Relaxed surfaces of TiN3Re4 (P63/mmc)

Miller indices refer to the conventional cell with roughly a = 2.9 Å, c = 24.8 Å. A slab's termination, or an adsorbate's site, needn't be the most stable one. Unless it was free, the lattice is the bulk crystal's, which may come from another functional.

A (0001) slab (12 N, 16 Re and 4 Ti atoms), relaxed in r2SCAN:
32
Lattice="2.8427 0 0 0 4.9238 0 0 0 39.7001" pbc="T T F"
N 0 4.815 7.664
Re 1.421 0.845 8.686
Re 0 3.239 8.772
Re 0 0.011 10.814
Re 1.421 2.461 10.847
N 1.421 0.83 12.184
N 0 3.292 12.24
Ti 0 0.005 13.596
Ti 1.421 2.474 13.611
N 0 1.649 14.95
N 1.421 4.114 14.955
Re 0 0.011 16.363
Re 1.421 2.471 16.365
Re 0 1.651 18.434
Re 1.421 4.114 18.434
N 0 0.01 19.849
N 1.421 2.472 19.851
Re 0 1.652 21.266
Re 1.421 4.113 21.266
Re 0 0.009 23.335
Re 1.421 2.473 23.337
N 0 1.652 24.745
N 1.421 4.111 24.75
Ti 0 0.012 26.089
Ti 1.421 2.467 26.104
N 1.421 0.83 27.46
N 0 3.292 27.516
Re 0 0 28.853
Re 1.421 2.473 28.886
Re 1.421 0.777 30.928
Re 0 3.307 31.014
N 1.421 2.353 32.036

A (0001) slab (6 N, 8 Re and 2 Ti atoms), relaxed in r2SCAN with the first 10 atoms held:
16
Lattice="2.8427 0 0 -1.4214 2.4619 0 0 0 38.2857" pbc="T T F"
N 1.421 0.821 12.235
Ti 0 0 13.6
N 0 1.641 14.965
Re 0 0 16.368
Re 0 1.641 18.436
N 0 0 19.85
Re 0 1.641 21.264
Re 0 0 23.332
N 0 1.641 24.735
Ti 0 0 26.1
N 0 0 7.539
Re 1.421 0.821 8.645
Re 0 0 10.829
N 1.421 0.821 27.474
Re 0 0 28.861
Re 1.421 0.821 30.887
